Relaxed crystal structures

Yb2Ge2O7 (Fd-3m), relaxed in r2SCAN:
{"group": "Fd-3m", "origin": 2, "cell": {"a": 9.842}, "sites": [["Yb", "16c", 0, 0, 0], ["Ge", "16d", 0.5, 0.5, 0.5], ["O", "8a", 0.125, 0.125, 0.125], ["O", "48f", 0.4219, 0.125, 0.125]]}

HeY2Si2O7 (C2), relaxed in r2SCAN:
{"group": "C2", "cell": {"a": 6.902, "b": 9.134, "c": 4.732, "beta": 102.23}, "sites": [["Y", "2a", 0, 0.3066, 0], ["Y", "2a", 0, 0.6868, 0], ["Si", "4c", 0.214, -0.005, 0.4046], ["O", "2b", 0, -0.0115, 0.5], ["O", "4c", 0.3796, -0.0049, 0.7067], ["O", "4c", 0.2314, 0.1435, 0.218], ["O", "4c", 0.2274, 0.8515, 0.2047], ["He", "2b", 0, 0.2446, 0.5]]}

Gd2Si2O7 (C2/m), relaxed in r2SCANh:
{"group": "C2/m", "cell": {"a": 6.968, "b": 9.108, "c": 4.74, "beta": 101.48}, "sites": [["Gd", "4g", 0, 0.3055, 0], ["Si", "4i", 0.2163, 0, 0.4145], ["O", "2c", 0, 0, 0.5], ["O", "4i", 0.376, 0, 0.7132], ["O", "8j", 0.2357, 0.1467, 0.2258]]}
